Relaxed structures from a DFT study of these cases:
- the reaction C2H5S* → C2H5* + S* at a full inhibitor layer of ethanethiol (bound by EtSH → C2H5S* + ½ H2; 6.3 per nm²) on bare Ru(0001)
- the reaction C2H5S* → C2H4 + SH* at a full inhibitor layer of ethanethiol (bound by EtSH → C2H5S* + ½ H2; 6.3 per nm²) on bare Ru(0001)

They can include metastable forms and reference structures, such as a clean host or a free molecule. Learned potentials proposed many of the starting structures, and made any amorphous part.

A slab (C20H50Ru100S10, net moment 1 μB), relaxed in r2SCAN+rVV10 with the first 50 atoms held:
180
Lattice="13.485 0 0 -6.7425 11.6784 0 0 0 27.5" pbc="T T F"
Ru 0 1.557 6
Ru 2.697 1.557 6
Ru 5.394 1.557 6
Ru 8.091 1.557 6
Ru 10.788 1.557 6
Ru -1.349 3.893 6
Ru 1.348 3.893 6
Ru 4.045 3.893 6
Ru 6.742 3.893 6
Ru 9.439 3.893 6
Ru -2.697 6.229 6
Ru 0 6.229 6
Ru 2.697 6.229 6
Ru 5.394 6.229 6
Ru 8.091 6.229 6
Ru -4.046 8.564 6
Ru -1.349 8.564 6
Ru 1.348 8.564 6
Ru 4.045 8.564 6
Ru 6.742 8.564 6
Ru -5.394 10.9 6
Ru -2.697 10.9 6
Ru 0 10.9 6
Ru 2.697 10.9 6
Ru 5.394 10.9 6
Ru 1.348 0.779 8.126
Ru 4.045 0.779 8.126
Ru 6.742 0.779 8.126
Ru 9.439 0.779 8.126
Ru 12.136 0.779 8.126
Ru 0 3.114 8.126
Ru 2.697 3.114 8.126
Ru 5.394 3.114 8.126
Ru 8.091 3.114 8.126
Ru 10.788 3.114 8.126
Ru -1.349 5.45 8.126
Ru 1.348 5.45 8.126
Ru 4.045 5.45 8.126
Ru 6.742 5.45 8.126
Ru 9.439 5.45 8.126
Ru -2.697 7.786 8.126
Ru 0 7.786 8.126
Ru 2.697 7.786 8.126
Ru 5.394 7.786 8.126
Ru 8.091 7.786 8.126
Ru -4.046 10.121 8.126
Ru -1.349 10.121 8.126
Ru 1.348 10.121 8.126
Ru 4.045 10.121 8.126
Ru 6.742 10.121 8.126
Ru 2.701 1.55 10.231
Ru -0.012 1.554 10.232
Ru 8.084 1.559 10.243
Ru 10.787 1.558 10.243
Ru 1.346 3.893 10.225
Ru 4.055 3.89 10.239
Ru 6.729 3.883 10.242
Ru -0.005 6.228 10.23
Ru 2.703 6.228 10.239
Ru 5.384 6.225 10.247
Ru 8.099 6.227 10.246
Ru -4.043 8.563 10.245
Ru -1.357 8.572 10.24
Ru 1.352 8.564 10.245
Ru 4.046 8.564 10.247
Ru 6.74 8.562 10.232
Ru -5.392 10.895 10.24
Ru -2.697 10.898 10.248
Ru -0.008 10.905 10.237
Ru 2.698 10.893 10.237
Ru 5.381 10.907 10.242
Ru 5.385 1.59 10.28
Ru -1.365 3.902 10.253
Ru 9.435 3.894 10.253
Ru -2.694 6.227 10.256
Ru 1.353 0.774 12.286
Ru 4.006 0.758 12.332
Ru 6.737 0.785 12.308
Ru 9.454 0.794 12.303
Ru 12.137 0.765 12.321
Ru 0.003 3.11 12.285
Ru 2.676 3.117 12.274
Ru 8.097 3.103 12.305
Ru 10.745 3.114 12.337
Ru -1.33 5.431 12.332
Ru 1.371 5.44 12.293
Ru 4.019 5.474 12.328
Ru 6.751 5.462 12.296
Ru 9.475 5.488 12.346
Ru -2.712 7.785 12.326
Ru 0.007 7.781 12.291
Ru 2.726 7.813 12.333
Ru 5.401 7.763 12.316
Ru 8.101 7.783 12.297
Ru -4.028 10.148 12.327
Ru -1.34 10.107 12.314
Ru 1.349 10.127 12.297
Ru 4.019 10.113 12.325
Ru 6.738 10.111 12.293
Ru 5.352 3.115 12.562
S 0 1.608 14.008
S 0.097 6.265 13.996
S 6.748 8.603 14.018
S -0.021 10.952 14.022
S 3.732 3.953 14.081
S 6.873 4.012 14.052
S 10.247 1.768 14.244
S -3.143 6.563 14.299
S 3.516 8.883 14.29
S -3.266 11.186 14.295
H 8.098 2.16 15.271
H -4.291 8.386 15.335
H -5.405 11.482 15.339
H 2.317 1.277 15.402
H 1.396 9.195 15.354
H 2.358 10.678 15.355
H 8.268 6.882 15.458
C 2.383 9.606 15.549
C 2.327 0.198 15.56
C 9.255 7.325 15.579
C 9.113 2.107 15.655
H -1.091 2.779 15.714
H 9.536 4.216 15.71
H 5.606 5.113 15.71
H 5.614 0.371 15.779
C -0.377 1.961 15.787
C 6.405 4.378 15.811
C 0.078 6.577 15.804
C 6.463 8.999 15.806
H 5.715 9.789 15.755
C -0.373 11.265 15.817
H -0.675 7.353 15.932
H 11.738 0.316 16.007
H 1.068 6.977 16.038
H -1.671 9.563 16.01
H 5.135 2.672 16.128
H 0.554 2.342 16.212
H 7.287 4.867 16.228
H 5.118 7.362 16.169
H 7.405 9.419 16.168
H 0.547 11.676 16.235
H 9.207 1.222 16.294
H -1.235 4.96 16.3
C 9.541 3.36 16.39
H 0.489 4.549 16.367
H 3.17 5.537 16.524
C 12.548 0.791 16.566
C 5.96 3.185 16.625
C -0.245 5.324 16.579
C 5.986 7.829 16.636
C -0.862 10.044 16.564
H -0.064 9.321 16.725
H 13.308 0.043 16.787
H 6.765 2.472 16.795
H 10.554 3.254 16.785
H 6.76 7.076 16.769
H 2.753 3.167 16.981
C -3.664 7.099 16.968
C 2.858 9.3 16.956
C -3.964 11.522 16.963
H -2.681 7.562 17.076
H 2.933 8.225 17.132
H -3.89 10.44 17.103
H 3.754 0.278 17.191
H 8.879 3.566 17.236
H 9.925 6.037 17.196
H 3.836 9.742 17.153
H 12.144 1.15 17.518
C 3.154 5.186 17.549
H -1.246 10.339 17.544
H 5.604 3.537 17.597
H 5.69 8.181 17.629
H 2.065 0.234 17.696
H -0.232 5.528 17.654
H -4.325 7.544 17.721
H 2.154 9.714 17.687
C 2.743 3.799 17.872
H 1.729 3.758 18.294
H 3.4 5.887 18.337
H 3.396 3.339 18.621

A slab (C18H46Ru100S10), relaxed in r2SCAN+rVV10 with the first 50 atoms held:
174
Lattice="13.485 0 0 -6.7425 11.6784 0 0 0 27.5" pbc="T T F"
Ru 0 1.557 6
Ru 2.697 1.557 6
Ru 5.394 1.557 6
Ru 8.091 1.557 6
Ru 10.788 1.557 6
Ru -1.349 3.893 6
Ru 1.348 3.893 6
Ru 4.045 3.893 6
Ru 6.742 3.893 6
Ru 9.439 3.893 6
Ru -2.697 6.229 6
Ru 0 6.229 6
Ru 2.697 6.229 6
Ru 5.394 6.229 6
Ru 8.091 6.229 6
Ru -4.046 8.564 6
Ru -1.349 8.564 6
Ru 1.348 8.564 6
Ru 4.045 8.564 6
Ru 6.742 8.564 6
Ru -5.394 10.9 6
Ru -2.697 10.9 6
Ru 0 10.9 6
Ru 2.697 10.9 6
Ru 5.394 10.9 6
Ru 1.348 0.779 8.126
Ru 4.045 0.779 8.126
Ru 6.742 0.779 8.126
Ru 9.439 0.779 8.126
Ru 12.136 0.779 8.126
Ru 0 3.114 8.126
Ru 2.697 3.114 8.126
Ru 5.394 3.114 8.126
Ru 8.091 3.114 8.126
Ru 10.788 3.114 8.126
Ru -1.349 5.45 8.126
Ru 1.348 5.45 8.126
Ru 4.045 5.45 8.126
Ru 6.742 5.45 8.126
Ru 9.439 5.45 8.126
Ru -2.697 7.786 8.126
Ru 0 7.786 8.126
Ru 2.697 7.786 8.126
Ru 5.394 7.786 8.126
Ru 8.091 7.786 8.126
Ru -4.046 10.121 8.126
Ru -1.349 10.121 8.126
Ru 1.348 10.121 8.126
Ru 4.045 10.121 8.126
Ru 6.742 10.121 8.126
Ru -0.012 1.555 10.233
Ru 2.695 1.556 10.235
Ru 8.08 1.563 10.247
Ru 10.786 1.557 10.244
Ru 1.339 3.897 10.219
Ru 6.736 3.885 10.23
Ru 0.002 6.229 10.233
Ru 2.704 6.224 10.235
Ru 5.382 6.218 10.248
Ru -4.042 8.556 10.241
Ru -1.356 8.569 10.24
Ru 1.351 8.561 10.25
Ru 4.045 8.566 10.247
Ru 6.739 8.562 10.226
Ru -5.392 10.892 10.238
Ru -2.695 10.899 10.248
Ru -0.008 10.904 10.238
Ru 2.698 10.893 10.238
Ru 5.383 10.907 10.243
Ru 5.386 1.59 10.287
Ru -1.363 3.901 10.257
Ru 4.06 3.882 10.26
Ru 9.434 3.893 10.253
Ru -2.693 6.227 10.261
Ru 8.096 6.225 10.251
Ru 3.999 0.748 12.321
Ru 1.351 0.762 12.283
Ru 6.74 0.78 12.311
Ru 9.45 0.794 12.303
Ru 12.141 0.768 12.324
Ru 0.007 3.11 12.283
Ru 2.696 3.133 12.279
Ru 8.088 3.103 12.308
Ru 10.739 3.111 12.337
Ru -1.324 5.424 12.331
Ru 1.394 5.44 12.293
Ru 4.03 5.496 12.29
Ru 6.736 5.461 12.3
Ru 9.477 5.486 12.348
Ru -2.71 7.782 12.326
Ru 0.012 7.772 12.3
Ru 2.727 7.811 12.343
Ru 5.403 7.761 12.315
Ru 8.099 7.78 12.298
Ru -4.026 10.135 12.312
Ru -1.34 10.102 12.312
Ru 1.346 10.129 12.298
Ru 4.021 10.114 12.321
Ru 6.738 10.111 12.292
Ru 5.312 3.129 12.6
S 0.011 1.613 14.01
S 0.156 6.247 14.01
S 6.745 8.599 14.019
S -0.034 10.953 14.025
S 6.864 4.024 14.056
S 10.244 1.771 14.243
S 3.689 3.324 14.346
S -3.122 6.555 14.292
S 3.515 8.922 14.297
S -3.305 11.115 14.3
H 3.703 2.06 14.86
H 8.105 2.177 15.287
H -4.284 8.367 15.328
H 2.423 10.795 15.302
H -5.499 11.168 15.273
H 1.43 9.338 15.389
H 2.091 1.008 15.537
H 8.292 6.856 15.468
C 2.429 9.732 15.545
H 9.503 4.268 15.615
C -4.209 7.308 15.577
C -4.548 11.603 15.574
C 9.127 2.151 15.657
H -1.098 2.808 15.688
H 5.519 5.049 15.693
H 1.49 7.138 15.734
H 5.541 0.273 15.809
C -0.38 1.994 15.782
C 6.388 4.402 15.815
C 0.59 6.522 15.776
C 6.445 8.961 15.815
H 5.719 9.771 15.774
C -0.411 11.2 15.826
H -1.615 9.42 15.917
H 11.733 0.353 16.005
H 1.587 4.629 16.019
H 5.077 7.329 16.12
H 0.544 2.386 16.209
H 5.397 2.526 16.227
H 7.223 4.995 16.19
H -0.238 7.1 16.19
H 7.39 9.343 16.203
H 9.24 1.294 16.332
C 9.555 3.44 16.326
H 0.488 11.635 16.266
C 0.814 5.223 16.514
C -0.86 9.93 16.519
C 12.541 0.829 16.565
H -0.107 4.641 16.551
C 5.936 7.785 16.615
C 6.082 3.22 16.711
H 10.588 3.375 16.676
H -0.03 9.248 16.692
H 13.299 0.081 16.788
H 6.706 7.03 16.757
H 6.975 2.672 17.001
C -3.621 7.091 16.959
H -2.635 7.553 17.043
C 2.918 9.479 16.958
H -3.922 10.072 16.985
C -4.099 11.149 16.95
H 3.909 9.907 17.123
H 8.93 3.668 17.194
H 9.971 6.03 17.189
H 2.972 8.412 17.183
H -3.171 11.645 17.244
H 12.134 1.189 17.516
H 1.13 5.425 17.541
H -1.298 10.172 17.491
H 5.599 3.584 17.623
H 5.619 8.128 17.605
H -4.267 7.542 17.721
H 2.234 9.942 17.677
H -4.857 11.395 17.701
